Relaxed structures: Fm-3m Au(111) on R-3c LaAlO3(11-20)

11 cells of Au(111) on 2 of LaAlO3(11-20), with [2-31] along [2-201]; the film is strained by +3.2% and −2.9% in the plane and −0.2% along its normal. The learned potential PET-MAD placed the film on the substrate, for up to three pairs of terminations. DFT then relaxed up to 6 Å on each side of the interface, with the rest of the substrate held and the rest of the film rigid, and the same atoms of each slab alone.

The strained slab of Fm-3m Au(111) alone (Au55), relaxed in r2SCAN+rVV10:
55
Lattice="-0.0204 7.5582 0 -10.6788 0 0 0 0 23.04" pbc="T T F"
Au -3.144 0.412 6.781
Au -0.23 1.1 6.784
Au -8 1.787 6.774
Au -5.091 2.474 6.781
Au -2.182 3.16 6.784
Au -9.946 3.848 6.783
Au -7.037 4.535 6.782
Au -4.127 5.223 6.776
Au -1.218 5.908 6.786
Au -8.983 6.598 6.781
Au -6.074 7.284 6.781
Au -1.514 0.044 9.181
Au -9.279 0.733 9.181
Au -6.373 1.419 9.18
Au -3.462 2.104 9.182
Au -0.549 2.794 9.181
Au -8.317 3.479 9.181
Au -5.407 4.166 9.18
Au -2.5 4.854 9.181
Au -10.264 5.543 9.181
Au -7.353 6.228 9.181
Au -4.446 6.915 9.181
Au -7.655 0.359 11.53
Au -4.744 1.047 11.53
Au -1.834 1.734 11.53
Au -9.602 2.421 11.53
Au -6.691 3.108 11.53
Au -3.781 3.795 11.53
Au -0.87 4.482 11.53
Au -8.639 5.169 11.53
Au -5.728 5.856 11.53
Au -2.817 6.543 11.53
Au -10.586 7.231 11.53
Au -3.118 0.597 13.894
Au -0.207 1.284 13.894
Au -7.976 1.971 13.894
Au -5.065 2.658 13.894
Au -2.155 3.345 13.894
Au -9.923 4.032 13.894
Au -7.012 4.719 13.894
Au -4.102 5.406 13.894
Au -1.191 6.093 13.894
Au -8.959 6.78 13.894
Au -6.049 7.468 13.894
Au -1.493 0.154 16.315
Au -9.261 0.841 16.315
Au -6.351 1.528 16.315
Au -3.44 2.216 16.315
Au -0.529 2.903 16.315
Au -8.298 3.59 16.315
Au -5.387 4.277 16.315
Au -2.477 4.964 16.315
Au -10.245 5.651 16.315
Au -7.334 6.338 16.315
Au -4.424 7.025 16.315

The interface (Al28Au55La28O84), relaxed in r2SCAN+rVV10:
195
Lattice="-0.0204 7.5582 0 -10.6788 0 0 0 0 43.2" pbc="T T F"
O -9.022 0.021 6.678
O -3.682 0.021 6.678
O -9.048 3.772 6.722
O -3.709 3.772 6.722
O -5.52 5.679 7.524
O -0.18 5.679 7.524
La -8.083 5.682 7.646
La -2.744 5.682 7.646
La -8.076 1.896 7.665
O -5.452 1.883 7.691
La -2.736 1.896 7.665
O -0.112 1.883 7.691
Al -10.54 3.81 7.792
Al -5.201 3.81 7.792
Al -10.53 7.535 7.769
Al -5.19 7.535 7.769
O -6.767 3.824 8.874
O -1.428 3.824 8.874
O -6.718 7.517 8.952
O -1.378 7.517 8.952
O -9.435 7.45 9.194
O -4.096 7.45 9.194
O -9.489 3.871 9.263
O -4.15 3.871 9.263
O -8.032 1.891 10.265
O -2.693 1.891 10.265
Al -8.014 0.006 10.389
Al -2.675 0.006 10.389
La -5.359 1.877 10.393
La -0.02 1.877 10.393
Al -8.011 3.773 10.388
Al -2.672 3.773 10.388
La -5.397 5.689 10.417
La -0.058 5.689 10.417
O -7.969 5.666 10.508
O -2.629 5.666 10.508
O -6.587 3.672 11.632
O -1.248 3.672 11.632
O -9.346 0.093 11.742
O -6.683 0.099 11.737
O -4.007 0.093 11.742
O -1.344 0.099 11.737
O -9.243 3.693 11.852
O -3.903 3.693 11.852
O -5.355 5.669 12.916
O -0.015 5.669 12.916
Al -5.339 0 13.067
Al 0 0 13.067
La -8.014 1.89 13.067
La -2.675 1.89 13.067
Al -5.35 3.779 13.067
Al -0.01 3.779 13.067
La -8.024 5.669 13.067
La -2.685 5.669 13.067
O -5.345 1.89 13.217
O -0.005 1.89 13.217
O -6.76 3.885 14.329
O -1.42 3.885 14.329
O -9.289 7.452 14.329
O -3.95 7.452 14.329
O -9.43 3.885 14.479
O -4.09 3.885 14.479
O -6.619 7.452 14.479
O -1.28 7.452 14.479
O -8.014 1.89 15.591
O -2.675 1.89 15.591
Al -8.009 0 15.742
Al -2.67 0 15.742
La -5.345 1.89 15.742
La -0.005 1.89 15.742
Al -8.019 3.779 15.742
Al -2.68 3.779 15.742
La -5.355 5.669 15.742
La -0.015 5.669 15.742
O -8.024 5.669 15.892
O -2.685 5.669 15.892
O -9.419 0.106 17.004
O -4.08 0.106 17.004
O -6.609 3.673 17.004
O -1.27 3.673 17.004
O -6.75 0.106 17.154
O -1.41 0.106 17.154
O -9.279 3.673 17.154
O -3.939 3.673 17.154
O -5.355 5.669 18.266
O -0.015 5.669 18.266
Al -5.339 0 18.416
Al 0 0 18.416
La -8.014 1.89 18.416
La -2.675 1.89 18.416
Al -5.35 3.779 18.416
Al -0.01 3.779 18.416
La -8.024 5.669 18.416
La -2.685 5.669 18.416
O -5.345 1.89 18.567
O -0.005 1.89 18.567
O -9.247 7.461 19.633
O -3.91 7.463 19.637
O -9.361 3.884 19.755
O -6.691 3.882 19.764
O -4.023 3.882 19.755
O -1.354 3.88 19.757
O -6.587 7.455 19.877
O -1.25 7.456 19.87
O -7.966 1.888 20.966
O -2.631 1.889 20.968
La -5.384 1.907 21.094
La -0.041 1.902 21.081
Al -8.028 3.783 21.107
Al -2.696 3.784 21.099
La -10.692 5.659 21.079
La -5.355 5.662 21.095
Al -8.028 7.556 21.109
Al -2.694 7.557 21.105
O -8.02 5.671 21.245
O -2.688 5.672 21.234
O -9.499 0.091 22.212
O -4.162 0.095 22.23
O -9.41 3.675 22.318
O -4.077 3.674 22.324
O -1.473 0.068 22.639
O -6.746 3.713 22.583
O -1.407 3.714 22.556
O -6.818 0.078 22.666
Al -10.573 0.013 23.663
Al -5.232 0.029 23.703
Al -10.578 3.756 23.672
Al -5.228 3.773 23.713
O -5.437 5.679 23.668
O -0.119 5.662 23.66
La -8.038 5.66 23.848
La -2.695 5.672 23.822
La -8.058 1.892 23.924
O -5.442 1.901 23.893
La -2.711 1.916 23.885
O -0.124 1.885 23.855
O -3.74 7.546 24.747
O -9.206 3.81 24.849
O -3.802 3.87 24.849
O -9.146 7.495 24.759
Au -6.909 4.315 26.811
Au -6.108 7.021 26.773
Au -0.244 0.844 26.939
Au -1.171 5.677 26.881
Au -3.085 0.187 26.977
Au -5.097 2.173 27.003
Au -2.05 2.94 26.977
Au -9.916 3.628 26.983
Au -4.109 4.944 26.994
Au -8.915 6.444 27.046
Au -7.866 1.622 27.078
Au -4.71 0.528 29.319
Au -1.817 1.21 29.342
Au -9.56 1.922 29.328
Au -3.724 3.275 29.335
Au -0.785 4 29.343
Au -8.564 4.693 29.302
Au -5.668 5.384 29.311
Au -2.779 6.013 29.314
Au -10.545 6.739 29.346
Au -6.624 2.672 29.396
Au -7.601 7.437 29.382
Au -9.221 0.229 31.688
Au -6.31 0.916 31.688
Au -3.4 1.603 31.688
Au -0.489 2.291 31.688
Au -8.257 2.978 31.688
Au -5.347 3.665 31.688
Au -2.436 4.352 31.688
Au -10.205 5.039 31.688
Au -7.294 5.726 31.688
Au -4.383 6.413 31.688
Au -1.473 7.1 31.688
Au -0.168 0.679 34.051
Au -7.936 1.366 34.051
Au -5.026 2.054 34.051
Au -2.115 2.741 34.051
Au -9.884 3.428 34.051
Au -6.973 4.115 34.051
Au -4.062 4.802 34.051
Au -1.152 5.489 34.051
Au -8.92 6.176 34.051
Au -6.01 6.863 34.051
Au -3.099 7.55 34.051
Au -4.704 0.435 36.472
Au -1.793 1.122 36.472
Au -9.562 1.809 36.472
Au -6.651 2.496 36.472
Au -3.741 3.183 36.472
Au -0.83 3.87 36.472
Au -8.598 4.557 36.472
Au -5.688 5.244 36.472
Au -2.777 5.931 36.472
Au -10.545 6.619 36.472
Au -7.635 7.306 36.472

The interface (Al28Au55La28O84), relaxed in r2SCAN+rVV10:
195
Lattice="-0.0204 7.5582 0 -10.6788 0 0 0 0 43.2" pbc="T T F"
O -8.99 0.021 6.665
O -3.65 0.021 6.665
O -7.043 3.759 6.667
O -1.704 3.759 6.667
La -8.025 5.67 7.606
O -5.355 5.668 7.56
La -2.686 5.67 7.606
O -0.015 5.668 7.56
O -10.682 1.89 7.693
La -8.014 1.893 7.65
O -5.343 1.89 7.693
La -2.674 1.893 7.65
Al -5.569 3.799 7.755
Al -0.229 3.799 7.755
Al -10.48 7.539 7.754
Al -5.141 7.539 7.754
O -9.275 3.832 8.819
O -3.936 3.832 8.819
O -6.774 7.505 8.815
O -1.435 7.505 8.815
O -6.558 3.844 9.244
O -1.219 3.844 9.244
O -9.491 7.489 9.242
O -4.151 7.489 9.242
O -8.014 1.889 10.252
O -2.675 1.889 10.252
Al -8.024 0.007 10.369
Al -2.685 0.007 10.369
La -5.345 1.892 10.374
La -0.006 1.892 10.374
Al -8.004 3.772 10.37
Al -2.665 3.772 10.37
La -5.355 5.67 10.388
La -0.016 5.67 10.388
O -8.023 5.67 10.475
O -2.683 5.67 10.475
O -6.634 0.082 11.662
O -1.295 0.082 11.662
O -9.393 3.697 11.665
O -4.053 3.697 11.665
O -9.291 0.105 11.773
O -3.952 0.105 11.773
O -6.736 3.671 11.772
O -1.396 3.671 11.772
O -5.355 5.669 12.897
O -0.015 5.669 12.897
Al -5.339 0 13.047
Al 0 0 13.047
La -8.014 1.89 13.047
La -2.675 1.89 13.047
Al -5.35 3.779 13.047
Al -0.01 3.779 13.047
La -8.024 5.669 13.047
La -2.685 5.669 13.047
O -5.345 1.89 13.198
O -0.005 1.89 13.198
O -6.76 3.885 14.309
O -1.42 3.885 14.309
O -9.289 7.452 14.309
O -3.95 7.452 14.309
O -9.43 3.885 14.46
O -4.09 3.885 14.46
O -6.619 7.452 14.46
O -1.28 7.452 14.46
O -8.014 1.89 15.572
O -2.675 1.89 15.572
Al -8.009 0 15.722
Al -2.67 0 15.722
La -5.345 1.89 15.722
La -0.005 1.89 15.722
Al -8.019 3.779 15.722
Al -2.68 3.779 15.722
La -5.355 5.669 15.722
La -0.015 5.669 15.722
O -8.024 5.669 15.873
O -2.685 5.669 15.873
O -9.419 0.106 16.984
O -4.08 0.106 16.984
O -6.609 3.673 16.984
O -1.27 3.673 16.984
O -6.75 0.106 17.135
O -1.41 0.106 17.135
O -9.279 3.673 17.135
O -3.939 3.673 17.135
O -5.355 5.669 18.247
O -0.015 5.669 18.247
Al -5.339 0 18.397
Al 0 0 18.397
La -8.014 1.89 18.397
La -2.675 1.89 18.397
Al -5.35 3.779 18.397
Al -0.01 3.779 18.397
La -8.024 5.669 18.397
La -2.685 5.669 18.397
O -5.345 1.89 18.547
O -0.005 1.89 18.547
O -9.309 3.88 19.683
O -3.964 3.888 19.68
O -6.741 7.457 19.683
O -1.406 7.45 19.68
O -6.646 3.857 19.792
O -1.305 3.86 19.798
O -9.404 7.48 19.792
O -4.065 7.476 19.798
O -8.015 1.89 20.992
O -2.675 1.89 20.99
La -10.68 1.898 21.069
La -5.349 1.881 21.069
Al -8.048 3.788 21.082
Al -2.708 3.792 21.087
La -5.349 5.668 21.077
La -0.021 5.669 21.078
Al -8.002 7.549 21.081
Al -2.663 7.546 21.087
O -8.025 5.668 21.189
O -2.685 5.669 21.213
O -6.535 0.043 22.228
O -1.196 0.066 22.216
O -9.495 3.735 22.228
O -4.155 3.713 22.214
O -9.229 0.044 22.634
O -6.801 3.734 22.635
O -3.888 0.038 22.66
O -1.463 3.739 22.66
Al -5.494 0.007 23.712
Al -0.15 0.026 23.672
Al -10.537 3.77 23.712
Al -5.199 3.752 23.672
O -10.693 5.682 23.698
O -5.356 5.654 23.697
O -10.653 1.892 23.793
O -5.375 1.885 23.791
La -2.676 1.89 23.84
La -8.025 5.668 23.768
La -8.015 1.888 23.856
La -2.687 5.668 23.853
O -1.593 0.015 24.775
O -9.034 3.819 24.763
O -3.755 3.766 24.773
O -7.016 7.515 24.764
Au -4.527 0.104 26.778
Au -0.801 3.595 26.771
Au -6.494 2.218 26.944
Au -5.617 4.991 26.937
Au -10.432 6.251 26.919
Au -1.647 0.842 26.954
Au -9.507 1.45 26.974
Au -3.701 2.862 26.953
Au -8.472 4.184 26.963
Au -7.558 7.031 26.964
Au -2.665 5.626 27.071
Au -0.082 0.418 29.337
Au -7.825 1.149 29.326
Au -4.907 1.812 29.302
Au -2.01 2.498 29.256
Au -9.806 3.175 29.309
Au -6.884 3.888 29.298
Au -1.029 5.228 29.332
Au -8.801 5.95 29.274
Au -5.889 6.653 29.302
Au -3.007 7.316 29.324
Au -3.983 4.557 29.357
Au -9.125 0.086 31.662
Au -6.214 0.773 31.662
Au -3.304 1.46 31.662
Au -0.393 2.147 31.662
Au -8.161 2.834 31.662
Au -5.251 3.521 31.662
Au -2.34 4.208 31.662
Au -10.109 4.895 31.662
Au -7.198 5.582 31.662
Au -4.287 6.27 31.662
Au -1.377 6.957 31.662
Au -4.588 0.323 34.026
Au -1.678 1.01 34.026
Au -9.446 1.697 34.026
Au -6.535 2.384 34.026
Au -3.625 3.071 34.026
Au -0.714 3.758 34.026
Au -8.482 4.445 34.026
Au -5.572 5.132 34.026
Au -2.661 5.819 34.026
Au -10.43 6.506 34.026
Au -7.519 7.194 34.026
Au -0.052 0.567 36.447
Au -7.821 1.254 36.447
Au -4.91 1.942 36.447
Au -2 2.629 36.447
Au -9.768 3.316 36.447
Au -6.857 4.003 36.447
Au -3.947 4.69 36.447
Au -1.036 5.377 36.447
Au -8.804 6.064 36.447
Au -5.894 6.751 36.447
Au -2.983 7.438 36.447
